Relaxed surfaces of MgNi2O5 (Cmcm)

Miller indices refer to the conventional cell with roughly a = 3.9 Å, b = 10.7 Å, c = 10.5 Å. A slab's termination, or an adsorbate's site, needn't be the most stable one. Unless it was free, the lattice is the bulk crystal's, which may come from another functional.

A (023) slab (16 Mg, 32 Ni and 80 O atoms), relaxed in r2SCAN:
128
Lattice="3.752 0 0 0 37.7581 0 0 0 28.9614" pbc="T T F"
O 1.876 2.675 7.248
Mg 0 2.242 7.662
O 0 0.17 8.01
Ni 1.876 4.267 8.024
O 1.876 35.65 8.236
Ni 0 36.063 8.206
O 0 4.179 8.291
O 1.876 9.118 8.364
O 1.876 5.766 9.109
O 0 0.907 9.191
Ni 1.876 11.702 9.299
O 0 12.149 9.303
Ni 0 5.618 9.516
O 1.876 9.831 9.502
Mg 1.876 7.8 9.958
O 1.876 17.132 10.046
O 0 35.995 10.15
O 0 7.334 10.261
Mg 1.876 35.532 10.299
Mg 0 16.694 10.452
Ni 1.876 18.716 10.833
O 1.876 33.462 10.836
O 0 14.657 10.868
Ni 0 37.692 10.88
Ni 0 12.729 11.066
O 0 18.626 11.104
O 0 31.19 11.091
Ni 1.876 31.588 11.055
O 0 4.668 11.199
O 1.876 12.307 11.168
O 1.876 23.647 11.21
O 1.876 37.501 11.268
O 1.876 20.217 11.913
O 0 1.456 12.026
O 0 15.404 12.039
O 1.876 34.221 11.971
Ni 0 7.348 12.135
O 1.876 7.793 12.091
Ni 1.876 26.2 12.237
Ni 0 20.077 12.318
O 0 26.608 12.261
Ni 1.876 1.237 12.421
O 0 5.431 12.356
O 1.876 24.315 12.37
Mg 1.876 22.266 12.765
Mg 0 3.411 12.867
O 0 12.767 12.949
O 0 21.792 13.044
O 1.876 31.571 13.001
O 1.876 2.946 13.174
Mg 1.876 12.298 13.233
Mg 0 31.12 13.155
O 1.876 10.243 13.707
Ni 0 14.456 13.717
Ni 1.876 33.287 13.693
O 0 29.113 13.81
Ni 1.876 8.323 13.915
O 0 7.877 13.959
O 0 19.16 14.028
Ni 0 27.182 14.029
O 1.876 0.285 14.1
O 1.876 14.232 14.125
O 1.876 26.777 14.121
O 0 33.097 14.079
O 1.876 22.261 14.839
O 1.876 34.807 14.835
O 1.876 10.995 14.861
O 0 15.941 14.882
Ni 0 21.857 14.931
O 0 29.878 14.933
Ni 1.876 2.957 15.047
O 0 3.403 15.002
O 0 19.926 15.151
Ni 0 34.582 15.244
O 1.876 1.037 15.255
Ni 1.876 15.752 15.268
Mg 1.876 36.74 15.728
O 1.876 8.334 15.788
Mg 0 17.918 15.806
O 0 27.246 15.916
O 1.876 17.467 15.96
O 0 36.271 16.012
Mg 0 7.87 16.095
Mg 1.876 26.772 16.195
Ni 1.876 10.043 16.54
O 0 5.85 16.605
O 1.876 24.723 16.591
Ni 0 28.961 16.643
O 0 22.431 16.699
Ni 1.876 22.838 16.723
Ni 0 3.933 16.826
O 1.876 3.487 16.871
O 0 9.825 16.936
O 0 33.634 16.921
O 1.876 14.817 16.99
O 1.876 28.821 17.048
O 1.876 11.537 17.694
O 0 6.612 17.762
O 1.876 25.391 17.751
O 1.876 36.731 17.793
Ni 1.876 17.451 17.906
O 0 17.848 17.87
O 0 30.413 17.857
Ni 0 36.309 17.895
Ni 0 11.346 18.081
O 1.876 15.576 18.125
Ni 1.876 30.322 18.128
O 0 34.381 18.093
Mg 0 32.344 18.509
O 0 3.947 18.7
Mg 1.876 13.506 18.662
O 0 13.043 18.811
O 1.876 31.906 18.915
Mg 1.876 3.48 19.004
Ni 0 5.662 19.445
O 1.876 1.449 19.459
O 0 36.889 19.658
Ni 1.876 37.336 19.662
O 0 10.373 19.77
O 1.876 5.514 19.852
O 1.876 2.162 20.597
O 0 7.102 20.671
O 1.876 13.388 20.725
Ni 0 12.975 20.755
Ni 1.876 7.013 20.938
O 0 11.11 20.952
Mg 0 9.038 21.3
O 1.876 8.605 21.714

A (041) slab (16 Mg, 32 Ni and 80 O atoms), relaxed in r2SCAN:
128
Lattice="3.752 0 0 0 42.6068 0 0 0 29.0118" pbc="T T F"
Mg 1.876 8.379 7.446
O 0 8.427 7.545
O 1.876 6.361 7.713
Ni 1.876 4.52 8.025
O 1.876 12.917 8.25
O 0 4.601 8.303
Ni 0 6.546 8.279
O 1.876 2.81 8.498
O 1.876 14.172 8.581
O 1.876 10.005 8.659
Ni 0 9.722 8.975
Mg 0 2.766 9.096
Ni 1.876 11.6 9.706
O 0 11.317 10.019
Mg 1.876 18.47 10.044
O 0 7.065 10.079
O 0 18.442 10.161
O 0 8.425 10.419
O 1.876 16.498 10.376
Ni 1.876 14.597 10.496
O 0 1.572 10.816
Ni 0 16.599 10.819
O 0 14.692 10.907
O 1.876 22.935 10.886
O 0 2.918 11.144
O 1.876 12.838 11.091
O 1.876 24.19 11.217
O 1.876 20.035 11.292
O 0 41.3 11.42
Mg 0 12.7 11.634
Ni 0 19.733 11.626
Ni 1.876 40.984 11.701
Mg 0 7.281 12.144
Ni 0 0.325 12.304
Ni 1.876 21.623 12.344
O 1.876 0.091 12.663
O 1.876 7.129 12.689
O 0 17.068 12.684
O 0 21.34 12.655
Mg 1.876 28.475 12.652
O 1.876 38.445 12.723
O 0 28.444 12.777
O 0 5.276 12.862
Ni 0 3.388 13.014
O 0 18.422 13.031
O 1.876 26.509 13.007
Ni 1.876 24.61 13.134
O 1.876 39.727 13.109
Ni 1.876 5.381 13.292
O 0 11.567 13.367
Ni 0 26.609 13.447
O 1.876 3.507 13.451
O 0 24.703 13.544
O 1.876 32.924 13.479
O 0 1.644 13.64
O 0 12.921 13.71
O 1.876 22.853 13.734
O 0 8.653 13.754
O 1.876 34.179 13.8
O 1.876 30.032 13.907
Ni 1.876 8.374 14.067
Mg 1.876 1.508 14.195
Ni 0 29.733 14.24
Mg 0 22.717 14.276
Ni 0 10.263 14.779
Mg 0 17.281 14.757
Mg 1.876 38.492 14.801
Ni 1.876 31.625 14.947
O 1.876 9.964 15.111
O 1.876 5.816 15.205
O 1.876 17.144 15.299
O 0 27.078 15.313
O 0 31.346 15.26
O 0 38.356 15.355
O 1.876 7.07 15.53
O 0 15.293 15.486
O 1.876 36.493 15.546
Ni 0 13.387 15.578
O 0 28.432 15.655
Ni 1.876 34.62 15.712
O 1.876 0.274 15.886
Ni 1.876 15.386 15.896
O 1.876 13.487 16.019
O 0 21.575 16.001
Ni 0 36.613 15.984
O 0 34.726 16.141
O 0 11.55 16.244
O 1.876 1.556 16.273
O 0 22.929 16.347
O 1.876 32.874 16.32
O 1.876 39.91 16.332
Mg 1.876 11.519 16.368
O 0 18.657 16.379
Ni 1.876 18.374 16.689
Ni 0 39.676 16.691
Mg 0 32.723 16.865
Ni 1.876 41.624 17.294
Ni 0 20.265 17.407
Mg 0 27.298 17.389
O 0 41.308 17.575
O 1.876 19.962 17.742
O 1.876 15.805 17.813
O 1.876 27.16 17.931
O 0 37.085 17.853
O 1.876 17.059 18.146
O 0 25.308 18.12
Ni 0 23.4 18.212
O 0 38.431 18.18
Ni 1.876 25.403 18.53
O 0 31.579 18.592
O 1.876 23.502 18.655
O 0 21.558 18.871
O 0 32.939 18.929
Mg 1.876 21.529 18.988
O 0 28.685 19
Ni 1.876 28.403 19.313
Mg 0 37.24 19.901
Ni 0 30.284 20.038
O 1.876 25.834 20.445
O 1.876 30.002 20.355
O 1.876 37.197 20.499
Ni 0 33.461 20.728
O 0 35.406 20.698
O 1.876 27.09 20.772
Ni 1.876 35.488 20.977
O 1.876 33.647 21.294
O 0 31.582 21.466
Mg 1.876 31.63 21.565

A (043) slab (20 Mg, 40 Ni and 100 O atoms), relaxed in r2SCAN:
160
Lattice="3.752 0 0 0 51.9988 0 0 0 28.262" pbc="T T F"
O 1.876 2.831 7.095
Ni 1.876 4.587 7.338
Mg 0 2.556 7.627
O 0 4.553 7.629
O 1.876 6.397 7.783
O 0 49.955 8.151
Mg 1.876 8.366 8.287
O 1.876 46.771 8.303
Ni 1.876 49.521 8.305
Ni 0 6.346 8.381
O 0 8.364 8.41
O 0 0.811 8.761
O 1.876 47.834 9.126
O 1.876 40.367 9.423
O 0 1.922 9.588
Ni 1.876 42.124 9.625
Ni 0 51.076 9.625
O 0 42.13 9.906
O 1.876 50.711 9.869
O 1.876 9.393 10.035
Mg 0 40.092 9.955
O 0 6.14 10.244
Ni 0 9.015 10.221
O 1.876 43.898 10.151
O 1.876 32.324 10.297
Mg 1.876 46.093 10.255
O 0 35.486 10.367
Ni 1.876 35.071 10.486
Ni 0 43.895 10.583
O 1.876 12.25 10.727
O 0 45.762 10.703
O 0 38.323 11.035
O 0 7.268 11.072
O 1.876 33.324 11.19
O 1.876 25.744 11.397
O 0 51.769 11.374
Ni 0 1.627 11.493
O 1.876 13.293 11.495
Ni 1.876 27.506 11.548
Ni 1.876 10.49 11.592
O 0 10.111 11.781
O 0 27.516 11.826
Mg 1.876 51.425 11.808
O 1.876 1.56 11.943
Mg 0 25.482 11.938
Ni 0 36.574 11.867
O 0 39.418 11.89
O 1.876 29.291 12.035
O 0 3.422 12.117
O 1.876 36.203 12.096
Mg 1.876 31.503 12.205
Mg 0 5.559 12.251
O 1.876 17.762 12.294
O 1.876 46.82 12.264
O 0 20.892 12.371
Ni 1.876 20.497 12.48
Ni 0 29.287 12.476
O 0 43.574 12.489
Ni 0 46.415 12.458
Ni 1.876 3.35 12.564
O 0 31.138 12.623
O 1.876 5.214 12.7
O 0 23.734 13.036
O 1.876 49.674 12.968
O 1.876 18.749 13.197
O 1.876 11.14 13.331
O 0 44.688 13.317
Ni 1.876 12.99 13.433
O 0 37.222 13.63
Mg 0 10.803 13.78
Ni 0 39.069 13.785
Ni 1.876 47.932 13.806
O 1.876 50.772 13.801
O 0 12.922 13.864
Ni 0 21.991 13.869
O 0 24.834 13.889
O 1.876 14.779 14.025
O 0 47.525 13.997
O 1.876 21.626 14.091
Mg 1.876 36.867 14.075
Mg 1.876 16.91 14.192
O 1.876 32.151 14.173
O 1.876 38.998 14.242
O 0 6.253 14.271
O 0 28.943 14.375
Ni 0 31.786 14.395
O 0 40.855 14.403
O 1.876 3.006 14.466
Ni 1.876 5.846 14.462
Ni 0 14.709 14.482
Mg 0 42.974 14.487
O 0 16.556 14.637
Ni 1.876 40.787 14.835
O 1.876 42.637 14.937
O 0 9.091 14.951
O 1.876 35.027 15.068
O 0 30.042 15.228
O 1.876 4.105 15.299
O 0 22.639 15.641
O 1.876 48.565 15.568
Ni 1.876 50.428 15.704
Ni 0 7.364 15.81
O 0 10.204 15.779
Ni 0 24.49 15.788
Ni 1.876 33.279 15.785
O 0 32.884 15.893
O 1.876 6.958 16.004
O 1.876 36.013 15.972
Mg 0 48.219 16.016
Mg 1.876 22.274 16.058
O 1.876 17.575 16.171
O 1.876 24.486 16.229
O 0 50.356 16.15
O 1.876 0.22 16.324
Mg 0 28.295 16.326
O 0 14.36 16.377
Ni 0 17.204 16.4
O 0 26.261 16.437
Mg 1.876 2.353 16.459
O 0 43.667 16.487
Ni 1.876 26.271 16.716
Ni 1.876 43.288 16.676
Ni 0 0.152 16.774
O 1.876 40.484 16.773
O 0 2.009 16.894
O 1.876 28.033 16.867
O 1.876 20.455 17.075
O 0 15.456 17.232
O 0 46.51 17.196
O 1.876 41.527 17.541
O 0 8.017 17.565
Ni 0 9.884 17.685
Ni 1.876 18.708 17.78
O 0 18.293 17.899
Mg 1.876 7.685 18.012
O 1.876 21.455 17.967
Ni 0 44.763 18.046
O 0 47.638 18.023
O 1.876 9.88 18.117
O 1.876 44.385 18.232
Mg 0 13.686 18.313
O 1.876 3.066 18.398
O 0 11.648 18.361
Ni 0 2.702 18.642
Ni 1.876 11.654 18.642
O 0 51.856 18.679
O 1.876 13.412 18.845
O 1.876 5.944 19.141
O 0 0.968 19.506
O 0 45.415 19.858
Ni 0 47.432 19.887
Ni 1.876 4.257 19.962
O 1.876 7.006 19.965
Mg 1.876 45.413 19.98
O 0 3.823 20.116
O 1.876 47.381 20.484
O 0 49.225 20.639
Mg 0 51.222 20.64
Ni 1.876 49.191 20.929
O 1.876 50.948 21.172

A (021) slab (12 Mg, 24 Ni and 60 O atoms), relaxed in r2SCAN with the first 42 atoms held:
96
Lattice="3.752 0 0 0 23.1762 0 0 0 29.2142" pbc="T T F"
O 1.876 0.066 11.901
O 1.876 4.333 11.853
O 0 11.655 11.901
O 0 15.921 11.853
Ni 0 8.859 12.407
Ni 1.876 20.447 12.407
O 1.876 5.564 12.481
O 0 17.152 12.481
O 1.876 8.492 12.668
O 0 20.081 12.668
Ni 1.876 0.065 13.834
Ni 0 11.653 13.834
Mg 1.876 4.052 13.924
Mg 0 15.64 13.924
O 0 9.792 14.03
O 1.876 21.38 14.03
O 1.876 1.935 14.163
O 0 13.523 14.163
O 0 0.069 14.284
O 1.876 11.657 14.284
O 0 3.8 14.417
O 1.876 15.388 14.417
Mg 1.876 9.54 14.523
Mg 0 21.128 14.523
Ni 0 1.939 14.613
Ni 1.876 13.527 14.613
O 1.876 5.099 15.779
O 0 16.687 15.779
Ni 0 4.733 16.04
O 1.876 8.028 15.966
Ni 1.876 16.321 16.04
O 0 19.616 15.966
O 0 1.937 16.546
O 1.876 13.525 16.546
O 1.876 9.258 16.594
O 0 20.846 16.594
Ni 1.876 6.463 17.1
Ni 0 18.051 17.1
O 0 3.168 17.175
O 1.876 14.756 17.175
O 0 6.096 17.361
O 1.876 17.684 17.361
O 0 7.41 7.55
O 1.876 19 7.551
O 0 8.649 7.704
O 1.876 20.238 7.706
O 0 0.608 9.325
Ni 0 2.375 9.266
O 1.876 12.197 9.325
Ni 1.876 13.964 9.265
Mg 0 6.344 9.378
Mg 1.876 17.933 9.378
O 1.876 2.423 9.535
O 0 4.232 9.465
O 0 14.011 9.535
O 1.876 15.82 9.465
O 1.876 6.165 9.709
O 0 17.753 9.709
Mg 1.876 0.409 9.896
Ni 1.876 4.278 9.925
Mg 0 11.998 9.896
Ni 0 15.866 9.925
O 0 7.492 11.077
O 1.876 19.08 11.077
O 0 10.417 11.254
O 1.876 22.005 11.254
Ni 1.876 7.125 11.352
Ni 0 18.713 11.352
Ni 1.876 9.25 18.534
Ni 0 20.838 18.534
Mg 0 1.61 18.578
Mg 1.876 13.199 18.578
O 1.876 7.394 18.725
O 0 18.983 18.725
O 1.876 11.108 18.891
O 0 22.696 18.891
O 1.876 1.363 19.046
O 0 9.28 18.978
O 0 12.952 19.046
O 1.876 20.868 18.978
Ni 0 11.135 19.113
Ni 1.876 22.723 19.113
Mg 0 7.152 19.219
Mg 1.876 18.74 19.219
Ni 1.876 2.437 20.538
O 0 2.543 20.451
Ni 0 14.025 20.538
O 1.876 14.131 20.451
O 0 5.563 20.591
O 1.876 17.151 20.591
O 0 6.725 21.253
O 1.876 18.313 21.253
Ni 0 4.047 21.737
Ni 1.876 15.635 21.737
O 1.876 3.694 21.852
O 0 15.282 21.852

A (031) slab (16 Mg, 32 Ni and 80 O atoms), relaxed in r2SCAN:
128
Lattice="3.752 0 0 0 32.7066 0 0 0 30.7527" pbc="T T F"
Mg 1.876 8.485 7.497
O 1.876 6.459 7.633
O 0 8.521 7.607
Ni 1.876 4.6 7.775
O 1.876 2.854 8.088
O 0 4.659 8.058
Ni 0 6.597 8.212
O 1.876 12.96 8.595
Mg 0 2.761 8.68
O 1.876 10.018 8.821
O 1.876 14.191 9.008
Ni 0 9.713 9.122
O 0 6.989 10.045
Ni 1.876 11.549 9.959
O 0 1.453 10.299
O 0 11.246 10.255
O 0 8.321 10.478
O 0 31.241 10.632
O 0 2.766 10.74
Mg 1.876 18.391 10.807
Ni 1.876 14.49 10.947
O 0 18.35 10.926
Ni 1.876 30.897 10.893
O 1.876 16.396 10.969
O 1.876 12.694 11.422
O 0 14.553 11.361
Ni 0 16.46 11.42
Ni 0 0.078 11.664
O 1.876 28.293 11.727
Mg 0 12.517 11.943
O 1.876 22.762 12
O 1.876 32.519 12.001
Mg 0 7.055 12.13
O 1.876 19.838 12.191
O 1.876 29.545 12.206
O 1.876 23.987 12.422
Ni 0 19.511 12.498
Ni 0 3.079 12.642
O 0 4.979 12.666
O 1.876 6.863 12.666
O 0 1.279 13.114
O 1.876 3.155 13.089
Ni 1.876 5.05 13.114
O 0 16.764 13.32
Ni 1.876 21.343 13.355
Mg 1.876 1.085 13.63
O 0 11.239 13.59
O 0 21.038 13.645
O 0 8.335 13.839
O 0 18.083 13.785
Mg 1.876 28.2 13.796
O 0 12.554 14.024
Ni 1.876 8.009 14.147
O 0 28.041 14.345
Ni 1.876 24.274 14.362
O 1.876 26.159 14.378
O 1.876 22.48 14.822
O 0 24.343 14.796
Ni 0 26.236 14.822
O 1.876 5.31 15.029
Ni 0 9.871 14.953
O 1.876 9.546 15.264
O 1.876 32.469 15.27
Mg 0 16.788 15.399
Mg 0 22.293 15.359
O 1.876 6.611 15.484
O 1.876 29.535 15.49
O 1.876 1.064 15.725
Ni 0 29.21 15.801
Ni 0 12.844 15.933
O 1.876 16.601 15.936
O 0 14.737 15.961
O 0 11.04 16.409
O 1.876 12.922 16.377
Ni 1.876 14.807 16.394
Ni 1.876 31.072 16.606
O 0 26.527 16.731
O 0 30.745 16.915
Mg 1.876 10.88 16.958
O 0 20.997 16.973
Mg 1.876 5.288 17.123
O 0 18.042 17.113
O 0 27.842 17.164
Ni 1.876 17.737 17.404
O 0 22.317 17.437
Ni 1.876 1.324 17.639
O 0 5.094 17.639
O 1.876 3.218 17.664
O 0 1.394 18.087
Ni 0 3.295 18.111
O 1.876 32.217 18.088
O 1.876 15.093 18.335
Ni 0 19.57 18.261
O 1.876 9.535 18.547
O 1.876 19.242 18.569
Mg 0 32.025 18.624
O 1.876 6.561 18.752
O 1.876 16.317 18.757
Mg 0 26.564 18.813
O 1.876 10.787 19.027
Ni 0 6.296 19.089
Ni 0 22.621 19.337
O 1.876 26.387 19.333
O 0 24.528 19.395
O 0 20.731 19.832
O 1.876 22.685 19.789
Ni 1.876 24.591 19.81
Ni 1.876 8.183 19.86
O 0 3.607 20.013
Mg 1.876 20.69 19.951
O 0 7.839 20.121
O 0 30.76 20.276
O 0 4.92 20.454
O 0 27.835 20.5
O 0 32.092 20.709
Ni 1.876 27.533 20.797
Ni 0 29.368 21.633
O 1.876 24.891 21.749
O 1.876 29.063 21.934
Mg 0 3.614 22.073
O 1.876 26.122 22.161
Ni 0 32.484 22.542
O 0 1.716 22.696
O 1.876 3.52 22.666
Ni 1.876 1.775 22.979
O 0 30.56 23.148
O 1.876 32.622 23.122
Mg 1.876 30.597 23.257

A (021) slab (12 Mg, 24 Ni and 60 O atoms), relaxed in r2SCAN:
96
Lattice="3.752 0 0 0 23.1762 0 0 0 29.1787" pbc="T T F"
O 1.876 2.944 7.328
Ni 1.876 4.717 7.274
O 1.876 6.576 7.411
O 0 4.732 7.565
Mg 1.876 8.6 7.577
O 0 8.619 7.698
Mg 0 2.764 7.9
Ni 0 6.625 8.011
O 1.876 9.909 9.125
O 0 21.475 9.207
O 0 1.234 9.31
O 1.876 12.846 9.327
Ni 0 9.567 9.374
Ni 1.876 21.096 9.414
O 0 2.468 9.94
O 0 6.738 9.881
O 1.876 14.002 9.91
O 1.876 18.397 9.853
O 0 7.989 10.508
Ni 1.876 11.254 10.473
O 1.876 19.564 10.512
Ni 0 22.848 10.456
O 0 10.912 10.724
O 1.876 22.536 10.75
Ni 0 2.496 11.868
Ni 1.876 14.028 11.871
Mg 1.876 17.998 11.885
Mg 0 6.501 11.957
O 0 0.646 12.068
O 1.876 12.187 12.08
O 0 4.371 12.178
O 1.876 15.892 12.156
O 1.876 2.505 12.322
O 0 14.036 12.309
O 0 17.759 12.404
Mg 1.876 0.378 12.549
O 1.876 6.235 12.458
Ni 1.876 4.374 12.631
Mg 0 11.929 12.577
Ni 0 15.904 12.609
O 0 7.518 13.836
O 1.876 19.07 13.757
O 0 10.427 14.017
Ni 0 18.702 14.017
O 1.876 22.006 13.975
Ni 1.876 7.15 14.092
O 0 15.91 14.54
O 1.876 0.05 14.617
O 1.876 4.349 14.563
O 0 11.665 14.64
Ni 1.876 20.425 15.088
O 1.876 5.569 15.206
Ni 0 8.873 15.163
O 0 17.148 15.163
O 0 20.057 15.344
O 1.876 8.506 15.423
Ni 1.876 0.024 16.549
Mg 1.876 4.02 16.632
Ni 0 11.671 16.57
Mg 0 15.646 16.603
O 1.876 21.34 16.722
O 0 9.816 16.776
O 1.876 1.893 16.859
O 0 13.54 16.871
O 0 0.028 17.003
O 1.876 11.683 17.024
O 0 3.753 17.113
O 1.876 15.388 17.1
Mg 0 21.073 17.223
Ni 0 1.903 17.313
Mg 1.876 9.577 17.295
Ni 1.876 13.548 17.308
O 1.876 5.039 18.43
O 0 16.662 18.456
Ni 0 4.727 18.724
O 1.876 8.01 18.667
Ni 1.876 16.32 18.707
O 0 19.585 18.673
O 0 1.931 19.241
O 1.876 9.177 19.327
O 1.876 13.572 19.27
O 0 20.837 19.299
Ni 1.876 6.479 19.766
Ni 0 18.007 19.807
O 0 3.165 19.87
O 1.876 14.729 19.853
O 0 6.1 19.973
O 1.876 17.666 20.055
Ni 0 20.951 21.169
Mg 0 1.635 21.281
O 0 18.957 21.481
Mg 1.876 18.977 21.601
O 0 22.844 21.617
O 1.876 21 21.767
O 1.876 1.456 21.853
Ni 1.876 22.859 21.907

A (012) slab (12 Mg, 24 Ni and 60 O atoms, net moment 1.2 μB), relaxed in r2SCAN:
96
Lattice="3.752 0 0 0 23.4688 0 0 0 28.0195" pbc="T T F"
O 0 4.022 7.173
O 0 0.564 7.6
O 1.876 16.527 7.636
Ni 1.876 0.342 7.938
O 1.876 11.664 8.008
Ni 0 12.075 8.03
Mg 0 16.046 7.992
O 0 13.95 8.078
O 0 4.543 8.399
Ni 0 6.438 8.435
Mg 0 2.42 8.519
O 1.876 6.827 8.502
Ni 1.876 18.011 8.601
O 1.876 2.04 8.879
O 0 17.891 8.852
O 0 14.529 9.344
O 1.876 22.697 9.447
O 1.876 19.367 9.864
Mg 1.876 11.287 10.029
O 0 11.756 9.953
Ni 0 19.164 10.248
Ni 1.876 7.228 10.319
O 0 6.823 10.364
O 1.876 9.177 10.355
Ni 1.876 1.809 10.709
O 0 2.239 10.745
O 1.876 23.32 10.684
Ni 0 13.348 10.895
Mg 1.876 21.275 10.99
O 0 20.772 11.203
O 1.876 13.108 11.255
O 1.876 9.782 11.57
O 0 18.003 11.795
O 1.876 7.046 12.195
O 0 14.711 12.226
Mg 0 6.546 12.416
O 1.876 2.054 12.599
Ni 0 2.513 12.609
O 0 4.448 12.641
Ni 1.876 14.443 12.591
O 0 18.611 13.04
Ni 1.876 8.647 13.142
Ni 0 20.539 13.065
O 1.876 20.988 13.077
Mg 0 16.547 13.303
O 0 8.386 13.509
O 1.876 16.045 13.553
O 0 5.056 13.878
O 1.876 13.293 14.142
O 0 2.304 14.467
O 1.876 9.963 14.51
Mg 1.876 1.801 14.717
Ni 0 9.701 14.877
O 0 20.83 14.942
Ni 1.876 21.278 14.954
O 1.876 23.206 14.98
Ni 0 3.906 15.428
O 1.876 13.901 15.379
Ni 1.876 15.836 15.41
O 0 16.295 15.42
Mg 1.876 11.802 15.603
O 1.876 3.638 15.794
O 0 11.303 15.825
O 1.876 0.346 16.224
O 0 8.566 16.45
O 0 5.24 16.765
O 1.876 21.046 16.816
Mg 0 20.542 17.029
Ni 1.876 5 17.125
O 1.876 16.11 17.275
Ni 0 16.54 17.31
O 0 18.498 17.336
O 0 9.171 17.664
Ni 0 11.121 17.701
O 1.876 11.525 17.656
Ni 1.876 22.653 17.771
Mg 0 7.062 17.991
O 1.876 6.592 18.067
O 0 22.451 18.156
O 0 19.121 18.572
O 1.876 3.819 18.676
O 0 16.308 19.141
O 1.876 0.457 19.167
Ni 0 0.337 19.419
O 0 11.522 19.517
Mg 1.876 15.929 19.501
Ni 1.876 11.91 19.585
O 1.876 13.806 19.62
O 1.876 4.399 19.942
Mg 1.876 2.302 20.028
Ni 1.876 6.274 19.989
O 0 6.685 20.012
Ni 0 18.007 20.082
O 0 1.821 20.384
O 1.876 17.784 20.42
O 1.876 14.327 20.847

A (012) slab (12 Mg, 24 Ni and 60 O atoms), relaxed in r2SCAN:
96
Lattice="3.752 0 0 0 23.4688 0 0 0 29.5739" pbc="T T F"
O 1.876 2.485 7.237
Mg 0 2.004 7.594
O 1.876 21.087 7.636
Ni 0 21.499 7.657
O 0 23.375 7.688
Ni 1.876 3.967 8.206
O 0 3.846 8.461
O 0 0.494 8.95
O 1.876 8.731 9.139
O 1.876 5.318 9.472
O 0 21.198 9.578
Mg 1.876 20.722 9.671
Ni 0 5.12 9.856
O 0 16.331 9.904
Ni 1.876 16.727 9.922
O 1.876 18.613 9.956
O 1.876 9.295 10.356
Ni 1.876 11.181 10.387
O 0 11.599 10.452
Ni 0 22.794 10.509
Mg 1.876 7.226 10.563
O 0 6.732 10.807
O 1.876 22.556 10.869
O 1.876 19.217 11.181
O 0 3.975 11.412
O 0 0.692 11.834
O 1.876 16.455 11.849
Mg 0 15.991 11.941
Ni 1.876 0.426 12.2
O 1.876 11.549 12.32
Ni 0 11.964 12.272
O 0 13.908 12.31
O 0 4.591 12.654
Ni 0 6.52 12.669
O 1.876 6.968 12.679
Ni 1.876 18.062 12.766
Mg 0 2.525 12.914
O 0 17.822 13.127
O 1.876 2.026 13.161
O 0 14.521 13.521
O 1.876 22.74 13.746
O 0 11.795 14.149
O 1.876 19.415 14.103
Mg 1.876 11.298 14.375
O 0 6.823 14.544
Ni 0 19.15 14.472
Ni 1.876 7.272 14.555
O 1.876 9.202 14.588
Ni 1.876 1.804 15.02
O 0 2.252 15.031
O 1.876 23.342 14.986
Ni 0 13.394 15.099
Mg 1.876 21.245 15.197
O 0 20.748 15.423
O 1.876 13.128 15.468
O 1.876 9.805 15.828
O 0 18.023 16.051
O 1.876 7.05 16.414
O 0 14.721 16.445
Mg 0 6.551 16.661
Ni 1.876 14.481 16.806
O 1.876 2.108 16.896
Ni 0 2.556 16.906
O 0 4.485 16.921
O 0 18.636 17.262
Ni 0 20.579 17.299
O 1.876 20.994 17.252
Ni 1.876 8.651 17.374
Mg 0 16.552 17.631
O 0 8.384 17.74
O 1.876 16.088 17.723
O 0 5.101 18.163
O 1.876 13.327 18.391
O 1.876 9.989 18.705
O 0 2.344 18.768
Mg 1.876 1.849 19.012
Ni 0 9.751 19.065
O 0 20.945 19.12
Ni 1.876 21.363 19.185
O 1.876 23.25 19.217
O 1.876 13.931 19.616
Ni 0 3.955 19.718
Ni 1.876 15.817 19.65
O 0 16.213 19.668
Mg 1.876 11.822 19.903
O 0 11.347 19.996
O 1.876 3.758 20.103
O 1.876 0.343 20.434
O 0 8.582 20.624
O 0 5.23 21.115
Ni 1.876 5.109 21.369
O 0 9.17 21.887
Ni 0 11.046 21.918
O 1.876 11.458 21.938
Mg 0 7.072 21.981
O 1.876 6.59 22.338
